Relaxed structures from a DFT study of an adlayer of C6H6 on Mo(321)

They can include metastable forms and reference structures, such as a clean host or a free molecule. Learned potentials proposed many of the starting structures, and made any amorphous part.

A slab (C18H18Mo66), relaxed in rev-vdW-DF2 with the first 30 atoms held:
102
Lattice="9.9571 0 0 -1.9914 11.1768 0 0 0 25" pbc="T T F"
Mo 0 0 6
Mo 7.966 1.863 6
Mo 5.974 3.726 6
Mo 3.983 5.588 6
Mo 1.991 7.451 6
Mo 0 9.314 6
Mo 2.987 0.532 6.841
Mo 0.996 2.395 6.841
Mo 8.961 4.258 6.841
Mo 6.97 6.121 6.841
Mo 4.978 7.983 6.841
Mo 2.987 9.846 6.841
Mo 5.974 1.065 7.683
Mo 3.983 2.927 7.683
Mo 1.991 4.79 7.683
Mo 0 6.653 7.683
Mo 7.966 8.516 7.683
Mo 5.974 10.379 7.683
Mo 8.961 1.597 8.525
Mo 6.97 3.46 8.525
Mo 4.978 5.322 8.525
Mo 2.987 7.185 8.525
Mo 0.996 9.048 8.525
Mo -0.996 10.911 8.525
Mo 3.983 0.266 9.366
Mo 1.991 2.129 9.366
Mo 0 3.992 9.366
Mo 7.966 5.854 9.366
Mo 5.974 7.717 9.366
Mo 3.983 9.58 9.366
Mo 6.991 0.807 10.221
Mo 4.997 2.672 10.223
Mo 3.008 4.525 10.22
Mo 1.019 6.387 10.216
Mo -0.972 8.248 10.211
Mo 6.989 10.12 10.216
Mo 4.018 6.897 11.046
Mo 0.033 10.628 11.039
Mo 0.029 1.317 11.061
Mo 7.997 3.17 11.065
Mo 5.999 5.048 11.084
Mo 2.021 8.778 11.065
Mo 4.998 0.027 11.876
Mo 2.996 1.862 11.876
Mo 1.002 3.733 11.862
Mo -0.981 5.579 11.892
Mo 6.974 7.465 11.862
Mo 4.98 9.313 11.86
Mo 2.017 6.117 12.736
Mo -0.001 7.934 12.73
Mo 8.004 9.827 12.715
Mo 7.992 0.486 12.784
Mo 6.039 2.387 12.792
Mo 4.017 4.2 12.782
Mo 2.976 8.508 13.438
Mo 1.009 1.08 13.454
Mo 8.983 2.938 13.494
Mo 7.027 4.813 13.49
Mo 0.993 10.387 13.541
Mo 4.982 6.723 13.586
Mo 1.991 3.456 14.345
Mo 7.92 7.195 14.288
Mo 5.92 9.068 14.318
Mo 3.891 10.914 14.301
Mo 3.936 1.584 14.357
Mo 0.003 5.24 14.377
H 2.063 8.25 15.627
C 1.955 9.348 15.597
C 0.588 9.8 15.65
H -0.238 9.087 15.65
C 5.133 6.195 15.826
C 2.345 0.01 15.864
H 9.029 2.648 15.933
H 4.426 5.372 15.927
C 6.55 5.874 15.865
H 1.295 0.306 15.989
C -0.131 3.415 15.99
H 6.781 4.805 16.003
H 2.561 6.012 16.091
C 4.733 7.527 16.121
C 1.788 5.251 16.151
C 3.01 10.162 16.201
C 7.091 8.245 16.324
C 4.745 0.383 16.412
C 3.388 0.897 16.352
C 1.179 2.934 16.44
C 7.482 6.855 16.377
H 3.692 7.697 16.386
C 5.675 8.569 16.424
C -0.531 4.699 16.526
C 2.182 3.91 16.559
C 0.462 5.689 16.566
H 7.78 8.966 16.775
H 1.247 1.955 16.903
H 8.434 4.806 16.948
H 3.713 9.679 16.87
H 5.452 0.941 17.031
H 3.141 1.706 17.035
H 3.156 3.726 17.015
H 8.314 6.597 17.017
H 0.32 6.687 16.985
H 5.394 9.417 17.047

A slab (C24H24Mo66), relaxed in rev-vdW-DF2 with the first 30 atoms held:
114
Lattice="9.9571 0 0 -1.9914 11.1768 0 0 0 25" pbc="T T F"
Mo 0 0 6
Mo 7.966 1.863 6
Mo 5.974 3.726 6
Mo 3.983 5.588 6
Mo 1.991 7.451 6
Mo 0 9.314 6
Mo 2.987 0.532 6.841
Mo 0.996 2.395 6.841
Mo 8.961 4.258 6.841
Mo 6.97 6.121 6.841
Mo 4.978 7.983 6.841
Mo 2.987 9.846 6.841
Mo 5.974 1.065 7.683
Mo 3.983 2.927 7.683
Mo 1.991 4.79 7.683
Mo 0 6.653 7.683
Mo 7.966 8.516 7.683
Mo 5.974 10.379 7.683
Mo 8.961 1.597 8.525
Mo 6.97 3.46 8.525
Mo 4.978 5.322 8.525
Mo 2.987 7.185 8.525
Mo 0.996 9.048 8.525
Mo -0.996 10.911 8.525
Mo 3.983 0.266 9.366
Mo 1.991 2.129 9.366
Mo 0 3.992 9.366
Mo 7.966 5.854 9.366
Mo 5.974 7.717 9.366
Mo 3.983 9.58 9.366
Mo 5.005 2.661 10.223
Mo 3.025 4.516 10.216
Mo 1.02 6.388 10.21
Mo -0.988 8.241 10.196
Mo 6.964 10.133 10.233
Mo 6.991 0.814 10.261
Mo 7.99 3.183 11.042
Mo 4.027 6.878 11.031
Mo 2.022 8.765 11.043
Mo 0.017 10.627 11.023
Mo 0.041 1.335 11.07
Mo 6.007 5.02 11.086
Mo 5.007 0.018 11.873
Mo 3.024 1.84 11.902
Mo 1.05 3.724 11.851
Mo -0.989 5.589 11.874
Mo 6.956 7.459 11.869
Mo 4.948 9.296 11.88
Mo 2.006 6.096 12.727
Mo -0.039 7.926 12.725
Mo 7.969 9.792 12.657
Mo 4.007 4.199 12.781
Mo 8.053 0.44 12.875
Mo 6.037 2.345 12.904
Mo 2.959 8.444 13.414
Mo 1.019 1.061 13.51
Mo 9.058 3.017 13.457
Mo 7.019 4.901 13.519
Mo 0.936 10.323 13.456
Mo 4.999 6.652 13.587
Mo 2.049 3.473 14.32
Mo 0.098 5.293 14.349
Mo 7.948 7.225 14.331
Mo 5.862 9.027 14.345
Mo 3.856 1.554 14.373
Mo 3.82 10.825 14.402
C 8.923 1.394 15.045
C 7.077 3.008 14.963
C 7.899 0.297 15.316
C 6.066 1.929 15.295
C 0.405 9.285 15.307
C 8.456 2.738 15.442
H 6.669 3.94 15.386
H -0.145 8.334 15.398
C 1.855 9.275 15.44
H -0.07 1.142 15.534
H 2.271 8.241 15.503
C -0.266 10.557 15.464
H 2.663 5.888 15.593
H -1.352 10.492 15.553
H 5.221 2.377 15.884
C 5.514 6.02 15.923
H 6.416 10.658 15.863
C 6.671 0.76 15.963
C 1.934 5.177 15.981
H 4.927 5.111 16.05
C 4.844 7.271 16.091
C 2.426 0.445 16.167
C 6.943 5.95 16.224
C 2.551 10.297 16.223
H 3.782 7.246 16.332
H 8.823 3.2 16.365
C 7.024 8.4 16.39
C 5.56 8.472 16.435
C 3.764 0.308 16.551
H 1.83 1.25 16.589
H 3.584 3.83 16.597
C 2.5 3.973 16.61
H 7.368 5.012 16.581
C 0.736 5.75 16.603
H 0.606 6.837 16.569
C 7.66 7.121 16.553
H 7.576 9.244 16.812
H 6.479 0.554 17.021
H 3.246 9.945 16.993
H 8.609 7.065 17.078
H 5.083 9.207 17.087
H 4.162 1.006 17.294
C 1.774 3.317 17.617
C 0.057 5.018 17.59
C 0.525 3.778 18.043
H -0.816 5.452 18.082
H 2.24 2.487 18.154
H -0.017 3.247 18.826

A slab (C24H24Mo66), relaxed in rev-vdW-DF2 with the first 30 atoms held:
114
Lattice="9.9571 0 0 -1.9914 11.1768 0 0 0 25" pbc="T T F"
Mo 0 0 6
Mo 7.966 1.863 6
Mo 5.974 3.726 6
Mo 3.983 5.588 6
Mo 1.991 7.451 6
Mo 0 9.314 6
Mo 2.987 0.532 6.841
Mo 0.996 2.395 6.841
Mo 8.961 4.258 6.841
Mo 6.97 6.121 6.841
Mo 4.978 7.983 6.841
Mo 2.987 9.846 6.841
Mo 5.974 1.065 7.683
Mo 3.983 2.927 7.683
Mo 1.991 4.79 7.683
Mo 0 6.653 7.683
Mo 7.966 8.516 7.683
Mo 5.974 10.379 7.683
Mo 8.961 1.597 8.525
Mo 6.97 3.46 8.525
Mo 4.978 5.322 8.525
Mo 2.987 7.185 8.525
Mo 0.996 9.048 8.525
Mo -0.996 10.911 8.525
Mo 3.983 0.266 9.366
Mo 1.991 2.129 9.366
Mo 0 3.992 9.366
Mo 7.966 5.854 9.366
Mo 5.974 7.717 9.366
Mo 3.983 9.58 9.366
Mo 5.008 2.66 10.22
Mo 3.024 4.531 10.212
Mo 1.013 6.401 10.208
Mo -0.986 8.236 10.198
Mo 6.967 10.118 10.227
Mo 6.989 0.806 10.257
Mo 0.037 1.327 11.048
Mo 7.979 3.184 11.04
Mo 0.027 10.613 11.023
Mo 6.008 5.023 11.085
Mo 4.014 6.904 11.069
Mo 2.022 8.764 11.072
Mo 1.051 3.74 11.82
Mo 3.041 1.852 11.871
Mo -0.987 5.579 11.879
Mo 6.963 7.442 11.87
Mo 4.957 9.296 11.893
Mo 3.018 11.161 11.86
Mo 2.021 6.073 12.74
Mo -0.015 7.9 12.74
Mo 7.993 9.768 12.673
Mo 8.056 0.409 12.838
Mo 4.019 4.206 12.762
Mo 6.043 2.353 12.879
Mo 0.973 1.104 13.417
Mo 9.05 3.015 13.462
Mo 0.908 10.394 13.463
Mo 7.004 4.867 13.566
Mo 5.02 6.657 13.578
Mo 2.919 8.454 13.623
Mo 3.9 1.518 14.284
Mo 2.066 3.435 14.278
Mo 7.987 7.164 14.332
Mo 0.114 5.234 14.362
Mo 5.963 8.973 14.364
Mo 3.847 10.833 14.369
C 8.981 1.289 14.972
C 7.128 2.91 14.986
H 0.092 7.798 15.061
C 0.717 8.72 15.165
C 7.966 0.192 15.267
C 6.135 1.823 15.338
H 0.02 1.006 15.418
C 8.518 2.622 15.431
H 6.737 3.82 15.458
H -1.081 9.925 15.49
C 0.007 9.931 15.464
H 2.705 5.704 15.732
C 2.051 8.47 15.688
C 5.688 5.896 15.835
H 6.507 10.542 15.787
C 0.757 11.076 15.839
C 6.763 0.641 15.962
H 5.306 2.252 15.951
C 1.978 4.951 16.041
H 5.089 5.002 16.027
C 5.005 7.164 16.011
C 2.806 9.634 16.105
C 2.171 10.951 16.135
H 2.201 0.762 16.224
C 7.11 5.835 16.183
H 2.221 7.534 16.221
H 3.959 7.105 16.297
H 8.894 3.033 16.371
C 5.719 8.345 16.441
C 7.171 8.283 16.43
H 7.538 4.9 16.541
H 3.645 3.597 16.586
C 2.556 3.693 16.552
C 7.812 7.007 16.555
C 0.765 5.441 16.701
H 0.595 6.52 16.731
H 4.543 0.461 16.899
H 7.707 9.123 16.879
H 3.561 9.473 16.873
H 6.567 0.352 17.001
H -1.199 6.937 17.085
H 5.244 9.05 17.125
C 1.808 2.927 17.476
C 0.104 4.641 17.635
H 2.262 2.03 17.906
C 0.578 3.358 17.968
H -0.765 5.038 18.165
H 0.041 2.753 18.699
